Relaxed structures from a DFT study of the reaction Si-C + NH3 → Si-NH2 + H-C of one molecule with one Si-C bond in hydrogenated amorphous silicon carbide (SiC:H) with 42% H (modelled as Si40C44H60)

They can include metastable forms, forms that only their symmetry keeps from distorting, and reference structures, such as a clean host or a free molecule. Many lattices were held, and may come from another functional. Learned potentials proposed many of the starting structures, and made any amorphous part.

A cell of the film with the gas or its products, at a minimum along the reaction's path (44 C, 63 H, 1 N and 40 Si atoms), relaxed in r2SCAN+rVV10:
148
Lattice="11.4474 0.0899 0.2457 0.0923 10.924 -0.1013 0.2457 -0.1011 11.2469" pbc="T T T"
C 1.995 2.474 0.159
Si 3.143 0.984 0.269
H 6.366 9.385 0.4
H 2.969 9.554 0.484
C 2.253 10.384 0.465
H 2.785 5.991 0.69
C 3.471 5.149 0.796
H 5.477 0.612 0.987
C 9.56 5.046 1.021
C 8.717 8.08 0.996
Si 10.573 8.666 1.024
C 10.673 2.057 1.073
H 7.441 2.742 1.061
Si 5.224 5.808 1.073
H 10.564 5.452 1.208
H 4.883 7.195 1.388
C 4.575 0.983 1.492
H 11.395 7.497 1.451
Si 9.638 0.552 1.561
Si 0.837 2.511 1.695
H 3.237 4.707 1.775
H 4.807 1.955 1.929
H 5.656 3.621 1.859
H 9.12 4.847 2.011
Si 1.32 10.395 2.07
H 7.217 10.007 2.178
C 10.905 10.121 2.188
H 4.374 0.288 2.316
H 0.791 3.861 2.319
H 7.345 1.08 2.419
C 5.798 4.573 2.389
H 2.23 8.122 2.373
H 6.875 4.64 2.581
H 5.58 8.151 2.623
Si 7.837 8.765 2.675
H 6.576 6.735 2.792
C 8.349 1.145 2.851
C 1.412 1.191 2.9
H 8.58 2.212 2.956
C 2.273 9.042 2.973
H 3.326 9.357 2.977
H 2.47 1.385 3.126
C 6.39 7.722 3.217
H 8.727 6.195 3.641
H 10.872 7.918 3.572
H 3.506 5.088 3.742
H 0.891 1.284 3.856
Si 10.584 9.333 3.887
H 4.547 1.997 3.979
Si 4.856 4.505 3.997
H 2.017 8.78 3.997
H 7.99 3.533 4.071
H 10.708 4.394 4.143
H 0.916 6.87 4.118
C 8.778 9.397 4.218
Si 8.375 0.424 4.6
H 10.654 1.495 4.615
H 5.144 9.915 4.65
C 4.68 2.769 4.743
C 8.843 6.277 4.731
Si 5.661 7.372 4.914
H 4.246 7.844 4.985
C 0.516 6.535 5.075
C 7.81 3.514 5.15
Si 10.542 5.452 5.192
H 1.036 9.972 5.216
C 5.694 5.565 5.276
C 9.926 1.367 5.421
H 2.088 2.142 5.437
Si 8.522 7.975 5.485
Si 7.509 5.279 5.6
H 1.293 5.962 5.585
C 11.459 9.683 5.574
Si 6.271 2.514 5.68
H 2.789 5.146 5.737
C 6.841 0.723 5.795
Si 5.944 10.003 5.909
Si 3.3 2.723 6.072
Si 9.309 3.016 6.151
C 6.758 8.232 6.156
H 8.288 9.962 6.311
C 3.164 4.514 6.544
Si 11.442 8.016 6.488
Si 10.4 0.028 6.667
C 10.355 4.562 6.844
Si 4.926 4.982 6.904
C 9.664 7.743 6.999
C 8.833 10.4 7.133
H 0.941 2.755 7.332
C 5.856 3.372 7.351
H 2.55 4.665 7.432
H 4.389 8.902 7.356
C 4.912 9.86 7.448
Si 7.639 0.917 7.503
C 7.712 5.671 7.474
H 1.742 6.872 7.561
H 4.153 10.623 7.579
C 8.571 2.527 7.715
C 3.506 1.883 7.791
Si 9.454 6.045 7.807
C 1.027 7.672 7.789
H 2.985 0.929 7.879
H 4.136 7.037 7.931
Si 6.68 7.263 7.851
H 1.631 8.564 8.005
C 5.021 6.417 8.113
Si 11.547 3.914 8.164
Si 7.401 3.952 8.175
Si 8.973 8.974 8.237
H 0.495 0.632 8.287
C 10.906 0.399 8.425
H 2.862 2.566 8.375
H 0.945 4.952 8.359
Si 5.189 2.189 8.652
Si 9.778 1.838 8.925
C 6.554 0.804 9.032
Si 5.997 9.96 8.983
H 2.164 10.12 9.001
H 4.943 6.062 9.147
C 7.362 8.598 9.143
H 2.807 4.39 9.569
C 9.958 6.321 9.66
Si 11.613 7.375 9.677
H 3.598 8.349 9.744
Si 10.287 10.08 9.687
C 10.928 3.038 9.782
H 3.085 6.792 9.784
H 10.454 5.365 9.906
H 3.944 0.714 10.153
H 1.047 6.378 10.221
H 5.123 9.731 10.154
Si 8.051 1.165 10.282
C 5.12 3.101 10.303
H 6.625 6.39 10.284
Si 1.381 10.258 10.262
Si 6.862 3.963 10.399
N 3.425 7.557 10.362
Si 0.632 1.722 10.541
C 11.507 9.017 10.584
Si 3.405 3.757 10.778
H 5.319 2.302 11.029
H 2.638 7.811 10.956
Si 7.947 9.075 11.036
C 6.953 5.718 11.09
C 9.029 10.672 11.059
C 8.039 2.768 11.274
Si 9.892 3.28 11.421
Si 8.823 6.274 11.355

A cell of the film after the reaction (44 C, 63 H, 1 N and 40 Si atoms), relaxed in r2SCAN+rVV10:
148
Lattice="11.4474 0.0899 0.2457 0.0923 10.924 -0.1013 0.2457 -0.1011 11.2469" pbc="T T T"
C 1.976 2.429 0.167
Si 3.16 0.961 0.272
H 6.409 9.361 0.321
H 2.896 9.455 0.377
C 2.258 10.354 0.398
H 1.987 5.968 0.45
N 4.438 7.319 0.475
H 5.236 7.942 0.471
H 6.696 6.023 0.765
C 9.783 5.072 0.917
C 2.673 5.231 0.887
C 8.791 8.088 0.877
Si 10.617 8.701 0.918
H 5.463 0.535 0.988
C 10.655 2.027 0.997
H 7.464 2.788 1.05
H 10.834 5.357 1.064
H 11.45 7.538 1.338
Si 9.61 0.544 1.483
C 4.585 0.943 1.507
Si 4.089 6.105 1.645
Si 0.784 2.442 1.674
H 4.993 3.805 1.678
H 2.123 4.747 1.7
H 4.872 1.901 1.944
H 9.343 4.978 1.923
H 7.246 9.98 2.043
Si 1.308 10.374 2.002
C 10.89 10.134 2.105
H 4.365 0.256 2.333
H 7.313 1.072 2.333
C 5.212 4.688 2.284
H 6.3 4.809 2.268
H 0.666 3.756 2.351
H 2.023 8.071 2.368
H 5.5 8.23 2.522
H 6.412 6.732 2.606
Si 7.83 8.731 2.563
C 8.312 1.142 2.776
H 3.276 9.212 2.797
C 1.389 1.144 2.871
H 8.538 2.211 2.877
H 3.722 6.81 2.89
C 2.204 9.007 2.909
H 2.441 1.37 3.096
C 6.308 7.719 3.063
H 10.8 7.924 3.478
H 8.63 6.189 3.573
H 0.863 1.196 3.827
Si 10.53 9.345 3.787
H 4.436 1.959 4.048
H 7.867 3.545 4.019
H 10.626 4.404 4.043
Si 4.628 4.474 4.048
H 3.211 4.932 3.99
H 0.85 6.869 3.989
H 2.018 8.827 3.965
C 8.721 9.4 4.132
Si 8.321 0.44 4.533
H 10.595 1.538 4.54
H 5.113 9.954 4.588
C 8.767 6.282 4.661
C 4.595 2.742 4.796
Si 5.604 7.387 4.817
H 4.215 7.916 4.915
C 0.456 6.546 4.952
C 7.725 3.532 5.108
Si 10.479 5.46 5.094
H 0.972 10.017 5.096
C 5.595 5.579 5.231
C 9.868 1.395 5.345
Si 8.479 7.988 5.407
H 2.032 2.155 5.501
H 1.238 5.97 5.451
C 11.4 9.718 5.461
Si 7.433 5.295 5.553
Si 6.207 2.53 5.682
C 6.801 0.746 5.759
Si 5.912 10.022 5.849
H 2.625 5.178 5.943
Si 3.241 2.731 6.15
Si 9.246 3.039 6.085
C 6.715 8.239 6.07
H 8.231 9.986 6.266
Si 11.419 8.052 6.359
Si 10.353 0.057 6.582
C 3.119 4.521 6.655
C 10.319 4.573 6.751
Si 4.879 5.029 6.912
C 9.647 7.77 6.907
C 8.791 10.432 7.075
H 0.888 2.744 7.23
H 4.361 8.944 7.335
C 5.816 3.417 7.362
C 7.696 5.703 7.438
H 1.813 6.999 7.372
C 4.897 9.898 7.396
Si 7.594 0.951 7.473
H 4.151 10.675 7.513
H 2.62 4.612 7.619
C 1.082 7.782 7.607
C 8.537 2.559 7.669
Si 9.468 6.072 7.716
Si 6.659 7.297 7.799
H 1.663 8.7 7.768
C 3.459 1.918 7.878
H 3.001 0.935 7.984
Si 11.524 3.919 8.066
H 4.103 7.05 8.14
H 0.469 0.657 8.197
Si 7.376 3.987 8.162
H 0.928 4.962 8.227
C 5.018 6.445 8.161
Si 8.965 8.996 8.157
C 10.88 0.423 8.337
H 2.777 2.567 8.454
Si 5.144 2.285 8.715
Si 9.761 1.863 8.865
Si 5.971 9.996 8.94
H 2.219 10.147 8.93
C 6.515 0.862 9.033
C 7.354 8.632 9.065
H 5.08 5.993 9.162
Si 0.31 7.374 9.275
C 10.154 6.362 9.523
H 2.696 4.358 9.575
Si 10.29 10.104 9.598
C 10.938 3.045 9.71
H 10.655 5.403 9.745
H 1.321 6.561 10.011
H 5.084 9.689 10.091
H 4.012 0.763 10.171
Si 1.414 10.286 10.176
Si 8.041 1.203 10.251
C 5.072 3.277 10.388
Si 6.89 4.041 10.414
H 6.824 6.501 10.385
Si 0.636 1.712 10.482
C 11.535 9.064 10.47
Si 3.257 3.817 10.839
H 4.358 7.064 10.774
Si 7.987 9.071 10.932
C 7.334 5.759 11.005
C 9.023 10.685 10.978
H 5.278 2.486 11.127
Si 9.123 6.303 11.197
C 8.052 2.806 11.257
Si 9.925 3.29 11.36

A cell of the film with the gas or its products, at a minimum along the reaction's path (44 C, 63 H, 1 N and 40 Si atoms), relaxed in r2SCAN+rVV10:
148
Lattice="11.4474 0.0899 0.2457 0.0923 10.924 -0.1013 0.2457 -0.1011 11.2469" pbc="T T T"
Si 3.126 1.004 0.161
C 3.419 5.432 0.31
H 6.262 9.353 0.348
H 2.817 9.557 0.396
C 2.168 10.445 0.402
H 1.835 3.025 0.851
C 9.488 5.053 0.947
Si 5.16 5.889 0.884
C 8.632 8.082 0.934
H 5.361 0.419 0.978
C 10.538 2.057 1.004
H 7.31 2.762 0.991
H 10.505 5.456 1.038
Si 10.484 8.677 0.963
H 4.873 7.3 1.194
H 2.88 5.339 1.265
C 4.522 0.968 1.425
H 11.299 7.501 1.388
Si 9.489 0.529 1.468
H 5.34 3.685 1.703
H 4.901 1.93 1.772
H 9.102 4.905 1.968
Si 1.202 10.444 1.994
H 7.115 9.983 2.113
C 10.791 10.13 2.124
N 0.871 3.972 2.25
C 5.588 4.619 2.229
H 0.367 4.85 2.183
H 4.215 0.397 2.309
H 2.133 8.182 2.296
H 7.206 0.996 2.373
H 6.678 4.587 2.364
Si 11.4 2.585 2.562
H 5.483 8.141 2.563
Si 7.746 8.751 2.615
H 6.47 6.715 2.735
C 8.215 1.122 2.78
H 2.192 1.623 2.847
C 1.179 1.202 2.922
H 8.388 2.2 2.855
C 2.165 9.098 2.903
H 3.214 9.422 2.918
H 1.564 4.064 2.991
C 6.293 7.708 3.151
H 10.289 2.765 3.498
H 10.795 7.931 3.521
H 3.382 5.114 3.647
H 8.663 6.221 3.598
Si 10.49 9.344 3.833
H 4.466 2.02 3.875
Si 4.743 4.539 3.896
H 1.9 8.83 3.923
H 1.024 1.052 3.997
H 7.941 3.557 4.001
H 10.581 4.498 4.131
H 0.837 6.896 4.097
C 8.681 9.398 4.161
Si 8.284 0.424 4.543
C 4.604 2.795 4.635
H 5.056 9.922 4.578
H 10.612 1.401 4.671
C 8.749 6.308 4.69
Si 5.57 7.381 4.853
H 4.155 7.853 4.919
C 7.741 3.528 5.078
C 0.436 6.566 5.055
Si 10.442 5.507 5.186
C 5.599 5.571 5.199
H 0.93 9.997 5.178
C 9.825 1.334 5.414
H 2.013 2.16 5.353
Si 8.426 7.993 5.443
Si 7.422 5.292 5.535
C 11.355 9.7 5.527
Si 6.192 2.532 5.592
H 2.725 5.144 5.607
H 1.205 5.988 5.57
C 6.748 0.732 5.733
Si 5.845 10.014 5.844
Si 3.232 2.733 5.979
Si 9.232 3.016 6.095
C 6.659 8.241 6.1
H 8.184 9.956 6.265
C 3.071 4.526 6.436
Si 11.361 8.049 6.451
Si 10.376 10.936 6.549
C 10.268 4.574 6.814
Si 4.824 4.995 6.837
C 9.58 7.754 6.954
C 8.72 10.383 7.098
H 0.851 2.765 7.298
C 5.778 3.385 7.265
H 2.419 4.686 7.293
H 4.303 8.886 7.286
Si 7.546 0.914 7.441
C 7.624 5.688 7.412
C 4.813 9.851 7.379
H 1.678 6.926 7.509
H 4.043 10.597 7.534
C 3.444 1.879 7.687
C 8.483 2.523 7.654
C 0.965 7.727 7.738
H 2.927 0.922 7.756
Si 9.372 6.059 7.767
Si 6.575 7.268 7.794
H 1.57 8.62 7.946
H 4.011 7.037 7.97
Si 11.46 3.927 8.134
Si 7.327 3.961 8.089
C 4.913 6.421 8.082
Si 8.872 8.963 8.198
H 0.388 0.628 8.26
H 2.783 2.546 8.266
H 0.872 4.96 8.318
C 10.8 0.396 8.396
Si 5.128 2.18 8.555
Si 9.688 1.846 8.883
Si 5.891 9.939 8.917
C 6.457 0.786 8.965
H 2.07 10.177 8.954
H 4.871 6.019 9.102
C 7.262 8.583 9.09
H 2.884 4.373 9.19
C 9.923 6.348 9.613
Si 11.58 7.425 9.631
Si 10.182 10.081 9.639
C 10.833 3.051 9.742
H 10.418 5.39 9.854
H 3.957 0.648 10.072
H 6.635 6.392 10.149
H 5.003 9.652 10.07
Si 7.942 1.167 10.218
C 5.109 3.129 10.177
H 1.082 6.479 10.159
Si 1.285 10.331 10.211
Si 6.82 3.974 10.301
Si 3.418 3.846 10.465
C 11.426 9.063 10.539
Si 0.588 1.804 10.563
H 5.223 2.361 10.951
C 6.925 5.733 10.98
Si 7.84 9.06 10.975
C 8.9 10.663 10.991
C 2.324 2.445 11.134
H 3.226 6.21 11.068
C 7.936 2.77 11.212
Si 8.77 6.29 11.281
Si 9.774 3.28 11.351

A cell of the film after the reaction (44 C, 63 H, 1 N and 40 Si atoms), relaxed in r2SCAN+rVV10:
148
Lattice="11.4474 0.0899 0.2457 0.0923 10.924 -0.1013 0.2457 -0.1011 11.2469" pbc="T T T"
Si 3.125 0.998 0.163
C 3.419 5.429 0.317
H 6.26 9.357 0.356
H 2.816 9.551 0.4
C 2.167 10.44 0.407
H 1.838 3.016 0.857
Si 5.16 5.885 0.892
C 8.629 8.08 0.942
H 5.408 0.525 0.958
C 10.538 2.054 1.011
H 7.309 2.758 0.998
C 9.482 5.048 0.957
Si 10.482 8.674 0.97
H 10.497 5.451 1.063
H 4.873 7.295 1.202
H 2.875 5.342 1.27
C 4.525 0.98 1.425
H 11.295 7.497 1.395
Si 9.489 0.526 1.476
H 5.361 3.679 1.711
H 4.82 1.95 1.825
H 9.084 4.895 1.973
Si 1.203 10.438 2
H 7.113 9.981 2.122
C 10.791 10.126 2.131
C 5.592 4.617 2.238
H 0.373 4.847 2.205
H 4.257 0.341 2.274
N 0.875 3.967 2.258
H 2.118 8.171 2.306
H 7.206 0.997 2.382
H 6.682 4.598 2.379
Si 11.403 2.58 2.569
H 5.48 8.139 2.572
Si 7.743 8.749 2.624
H 6.468 6.713 2.744
C 8.216 1.12 2.788
H 2.196 1.616 2.848
C 1.183 1.196 2.926
H 8.392 2.197 2.865
C 2.163 9.09 2.907
H 3.215 9.406 2.909
H 1.576 4.05 2.994
C 6.291 7.706 3.16
H 10.293 2.762 3.505
H 10.794 7.927 3.528
H 8.661 6.218 3.606
H 3.381 5.108 3.653
Si 10.489 9.34 3.84
H 4.465 2.012 3.887
Si 4.743 4.534 3.903
H 1.907 8.83 3.932
H 1.03 1.049 4.002
H 7.939 3.553 4.008
H 10.578 4.496 4.137
H 0.837 6.894 4.105
C 8.68 9.395 4.169
Si 8.284 0.421 4.551
C 4.603 2.79 4.644
H 5.055 9.918 4.586
H 10.611 1.398 4.678
C 8.747 6.305 4.698
Si 5.569 7.378 4.861
H 4.153 7.849 4.928
C 7.74 3.525 5.086
C 0.434 6.562 5.062
Si 10.44 5.504 5.193
C 5.598 5.568 5.207
H 0.929 9.992 5.185
C 9.824 1.331 5.421
H 2.012 2.156 5.361
Si 7.421 5.289 5.543
Si 8.425 7.99 5.451
C 11.354 9.697 5.535
Si 6.191 2.529 5.601
H 2.725 5.14 5.614
H 1.202 5.984 5.578
C 6.747 0.729 5.74
Si 5.844 10.01 5.852
Si 3.231 2.73 5.988
Si 9.231 3.013 6.103
C 6.657 8.238 6.108
H 8.184 9.953 6.271
C 3.07 4.522 6.444
Si 11.359 8.045 6.459
Si 10.376 10.933 6.556
C 10.266 4.571 6.821
Si 4.822 4.991 6.845
C 9.579 7.751 6.962
C 8.719 10.38 7.105
H 0.851 2.762 7.305
C 5.776 3.382 7.273
H 2.418 4.684 7.301
H 4.301 8.884 7.294
Si 7.545 0.91 7.449
C 7.623 5.685 7.42
C 4.812 9.848 7.387
H 1.678 6.925 7.516
H 4.043 10.595 7.542
C 3.443 1.876 7.696
C 8.482 2.52 7.662
C 0.963 7.725 7.745
H 2.926 0.918 7.764
Si 9.371 6.056 7.774
Si 6.574 7.265 7.802
H 4.011 7.035 7.974
H 1.567 8.618 7.954
Si 11.459 3.924 8.141
Si 7.326 3.957 8.096
C 4.911 6.419 8.089
Si 8.871 8.961 8.206
H 0.388 0.625 8.266
H 2.782 2.543 8.274
H 0.871 4.958 8.325
C 10.8 0.393 8.403
Si 5.127 2.177 8.563
Si 9.687 1.843 8.89
Si 5.89 9.936 8.924
C 6.457 0.783 8.973
H 2.065 10.174 8.959
H 4.867 6.018 9.11
C 7.261 8.58 9.098
H 2.884 4.37 9.197
C 9.922 6.344 9.621
Si 11.579 7.422 9.639
Si 10.181 10.079 9.646
C 10.833 3.048 9.75
H 10.416 5.386 9.863
H 3.953 0.64 10.074
H 5.002 9.649 10.078
Si 7.942 1.164 10.225
C 5.108 3.126 10.185
H 6.633 6.388 10.156
H 1.082 6.476 10.167
Si 1.283 10.328 10.218
Si 6.82 3.97 10.309
Si 3.417 3.842 10.472
C 11.424 9.059 10.546
Si 0.587 1.801 10.57
H 5.221 2.359 10.961
C 6.924 5.729 10.987
Si 7.838 9.059 10.983
C 8.9 10.661 10.999
C 2.324 2.44 11.139
H 3.231 6.207 11.069
C 7.935 2.766 11.219
Si 8.769 6.286 11.289
Si 9.773 3.277 11.359

A cell of the film with the gas or its products, at a minimum along the reaction's path (44 C, 63 H, 1 N and 40 Si atoms), relaxed in r2SCAN+rVV10:
148
Lattice="11.5108 0.0147 0.3365 0.017 11.3964 0.351 0.337 0.3487 11.2962" pbc="T T T"
C 2.775 0.719 0.267
H 7.315 1.155 0.342
H 0.589 6.401 0.251
Si 1.006 1.392 0.421
H 10.099 3.741 0.422
H 6.545 7.962 0.512
C 4.208 3.597 0.64
H 8.84 6.114 0.587
C 7.924 0.411 0.905
H 3.306 4.149 0.925
Si 10.259 7.999 0.946
C 11.042 0.251 0.991
H 5.258 10.085 1.082
Si 9.498 1.403 1.216
H 6.823 5.296 1.411
H 4.76 3.335 1.547
C 9.347 6.491 1.485
H 10.097 5.729 1.747
Si 1.59 8.856 1.678
C 0.938 2.456 1.974
H 1.669 3.276 2.006
C 5.158 10.444 2.114
H 1.822 5.645 2.175
H 4.615 6.625 2.237
Si 3.478 11.365 2.232
Si 6.634 0.086 2.273
H 11.461 2.929 2.441
H 6.617 8.39 2.357
C 11.141 8.836 2.418
H 6.122 1.48 2.489
H 7.684 4.199 2.473
C 7.082 5.12 2.464
H 9.529 1.913 2.619
Si 2.224 6.987 2.678
H 8.203 8.926 2.763
Si 8.204 6.573 2.918
C 2.671 9.804 2.904
Si 10.929 10.614 2.853
H 6.153 4.92 2.991
H 3.664 2.202 3.057
C 4.094 7.136 3.062
C 7.395 8.254 3.115
Si 4.338 9.047 3.182
C 3.25 1.205 3.252
H 9.549 10.785 3.358
Si 1.401 1.409 3.525
H 11.314 4.894 3.787
C 0.551 11.104 4.001
H 3.729 0.81 4.156
H 4.039 4.744 4.24
C 1.149 7.659 4.164
Si 10.793 8.024 4.189
H 1.804 5.004 4.269
C 9.302 6.58 4.437
C 7.203 10.946 4.35
Si 1.719 9.627 4.474
H 8.238 11.259 4.494
H 0.573 3.378 4.628
Si 4.426 6.132 4.648
H 6.576 0.165 4.68
H 8.466 3.639 4.727
Si 6.841 9.135 4.707
H 6.389 4.743 4.912
Si 10.375 5.173 4.914
C 4.994 9.172 4.921
C 1.151 2.546 5.042
H 9.932 2.694 4.995
H 9.701 0.361 5.066
H 4.839 2.531 5.092
H 2.158 2.962 5.207
Si 1.515 6.137 5.173
C 9.406 3.606 5.294
C 6.191 5.733 5.34
H 4.735 8.201 5.374
Si 10.927 10.972 5.748
H 4.434 0.239 5.756
Si 7.905 6.521 5.786
C 10.512 9.093 5.758
C 3.117 6.533 6.039
N 4.805 2.701 6.098
H 5.337 3.555 6.255
C 7.489 8.254 6.262
Si 4.318 10.178 6.331
H 5.886 5.514 6.377
C 11.403 5.855 6.38
C 2.438 9.74 6.375
H 5.336 1.951 6.541
H 8.181 11.406 6.514
Si 0.512 2.07 6.756
H 3.349 5.785 6.816
Si 8.998 9.082 6.885
C 11.469 0.281 7.045
Si 11.319 7.715 6.971
Si 2.247 7.966 6.99
Si 9.092 3.709 7.125
C 8.348 5.462 7.36
C 8.399 10.829 7.416
H 5.311 7.077 7.508
H 8.044 2.752 7.594
H 1.64 4.535 7.689
H 7.338 5.173 7.708
Si 6.307 8.153 7.72
C 5.418 9.787 7.849
Si 1.462 10.724 7.836
H 3.719 0.373 7.89
Si 11.697 4.861 7.926
H 6.325 0.971 7.958
C 10.719 3.275 7.99
C 9.931 8.005 8.212
C 2.779 0.272 8.449
Si 6.814 10.956 8.418
Si 9.905 11.327 8.401
H 4.266 3.293 8.487
Si 2.096 2.026 8.558
H 4.78 9.76 8.744
Si 8.8 6.644 8.753
C 2.651 7.719 8.798
H 2.496 6.646 8.988
H 3.719 7.903 8.971
H 11.431 5.71 9.112
C 3.462 3.139 9.216
C 7.251 7.572 9.269
H 3.028 4.124 9.44
Si 10.347 9.359 9.423
C 0.581 9.989 9.387
C 9.852 0.81 9.658
Si 10.6 2.536 9.75
H 6.564 6.851 9.744
C 0.831 1.955 9.902
H 9.278 5.867 9.932
Si 1.625 8.631 10.074
C 7.169 10.571 10.193
H 4.724 10.926 10.428
H 5.516 1.845 10.541
H 11.422 6.92 10.467
Si 7.638 8.815 10.629
Si 3.28 11.135 10.574
Si 4.188 2.469 10.838
H 6.31 10.943 10.752
Si 11.519 11.632 10.754
C 0.44 7.49 10.896
Si 8.719 11.148 11.036
C 9.432 9.326 11.087
H 8.816 3.593 11.2
C 9.855 3.252 11.313
C 2.697 9.498 11.286
H 5.176 4.633 11.355
H 3.631 8.929 11.459

A cell of the film with the gas or its products, at a minimum along the reaction's path (44 C, 63 H, 1 N and 40 Si atoms), relaxed in r2SCAN+rVV10:
148
Lattice="11.5108 0.0147 0.3365 0.017 11.3964 0.351 0.337 0.3487 11.2962" pbc="T T T"
C 2.767 0.729 0.277
H 0.56 6.415 0.273
H 7.307 1.174 0.366
Si 1.001 1.404 0.438
H 10.093 3.756 0.446
H 6.514 8.003 0.529
C 4.045 3.686 0.573
H 8.789 6.136 0.608
H 3.108 4.247 0.664
C 7.916 0.426 0.922
C 11.037 0.265 1.005
Si 10.229 8.011 0.968
H 5.236 10.075 1.095
Si 9.492 1.416 1.235
H 6.733 5.266 1.517
C 9.311 6.503 1.502
H 4.447 3.514 1.576
H 10.061 5.734 1.744
Si 1.57 8.86 1.7
C 0.939 2.465 1.991
H 1.676 3.28 2.024
C 5.143 10.44 2.126
H 1.794 5.652 2.203
Si 3.469 11.37 2.247
H 4.597 6.625 2.27
H 7.759 4.188 2.446
H 6.541 8.311 2.394
C 11.119 8.845 2.438
H 6.105 1.465 2.493
H 11.465 2.944 2.46
C 7.102 5.065 2.533
H 9.528 1.924 2.639
Si 6.643 11.468 2.631
Si 2.204 6.992 2.703
H 8.122 8.9 2.74
C 2.653 9.813 2.92
Si 10.916 10.625 2.867
Si 8.185 6.553 2.953
H 3.665 2.205 3.086
H 6.25 4.782 3.146
C 4.072 7.138 3.092
C 7.342 8.218 3.134
Si 4.318 9.051 3.203
C 3.246 1.208 3.272
H 9.537 10.808 3.365
Si 1.394 1.412 3.539
H 11.292 4.897 3.822
C 0.537 11.113 4.016
H 3.732 0.809 4.171
C 1.127 7.672 4.185
Si 10.767 8.035 4.212
H 4.021 4.747 4.295
H 1.781 5.02 4.295
H 5.963 2.146 4.401
C 7.197 10.923 4.351
C 9.287 6.594 4.466
Si 1.702 9.635 4.491
H 8.231 11.235 4.503
H 0.499 3.352 4.628
Si 4.418 6.14 4.684
Si 6.816 9.121 4.723
H 8.419 3.672 4.788
Si 10.352 5.185 4.947
C 4.969 9.194 4.943
C 1.123 2.558 5.048
H 9.884 2.707 5.01
H 6.583 11.519 5.04
H 9.686 0.378 5.078
H 6.306 4.729 5.085
H 2.105 3.04 5.177
Si 1.495 6.154 5.198
N 5.942 2.593 5.318
C 9.376 3.623 5.326
C 6.16 5.773 5.395
H 4.694 8.23 5.402
H 4.973 2.551 5.631
H 4.41 0.28 5.8
Si 7.876 6.528 5.813
C 10.492 9.111 5.778
Si 10.911 10.986 5.762
H 6.475 2.005 5.958
C 3.094 6.551 6.065
C 7.469 8.269 6.288
H 5.845 5.63 6.443
C 11.387 5.87 6.41
C 2.419 9.756 6.393
Si 4.298 10.207 6.353
H 8.175 11.427 6.522
Si 0.498 2.081 6.771
H 3.328 5.813 6.849
Si 8.975 9.101 6.904
Si 11.297 7.732 6.995
Si 2.226 7.984 7.011
C 11.452 0.295 7.06
Si 9.078 3.724 7.157
C 8.331 5.475 7.39
C 8.381 10.855 7.431
H 5.268 7.126 7.55
H 8.052 2.762 7.656
H 1.627 4.564 7.743
H 7.32 5.175 7.727
Si 6.284 8.183 7.743
H 3.701 0.358 7.914
C 5.403 9.82 7.867
Si 1.439 10.727 7.851
H 6.3 1.008 7.963
C 10.716 3.289 8.01
Si 11.682 4.881 7.956
C 9.906 8.024 8.233
H 4.392 3.004 8.419
Si 6.794 10.992 8.431
Si 9.889 11.346 8.418
Si 2.09 2.018 8.571
Si 8.773 6.663 8.777
C 2.628 7.735 8.82
H 4.765 9.789 8.762
C 2.774 11.657 8.818
H 2.476 6.662 9.008
H 3.694 7.923 8.995
C 3.557 3.055 9.132
H 11.395 5.723 9.143
H 3.277 4.113 9.231
C 7.226 7.599 9.291
Si 10.322 9.377 9.443
C 0.558 10.002 9.406
C 9.847 0.831 9.675
Si 10.596 2.555 9.769
H 6.538 6.881 9.768
C 0.831 1.979 9.919
H 9.252 5.897 9.962
Si 1.598 8.642 10.096
C 7.155 10.605 10.205
H 4.709 10.931 10.444
H 11.394 6.932 10.488
Si 7.614 8.845 10.646
Si 3.264 11.135 10.594
H 5.546 1.89 10.676
Si 4.18 2.477 10.845
H 6.304 10.982 10.772
Si 11.511 11.648 10.77
C 0.411 7.503 10.917
Si 8.71 11.169 11.05
C 9.409 9.346 11.107
H 8.812 3.608 11.218
C 9.851 3.267 11.333
H 5.094 4.678 11.335
C 2.675 9.503 11.308
H 3.606 8.928 11.476
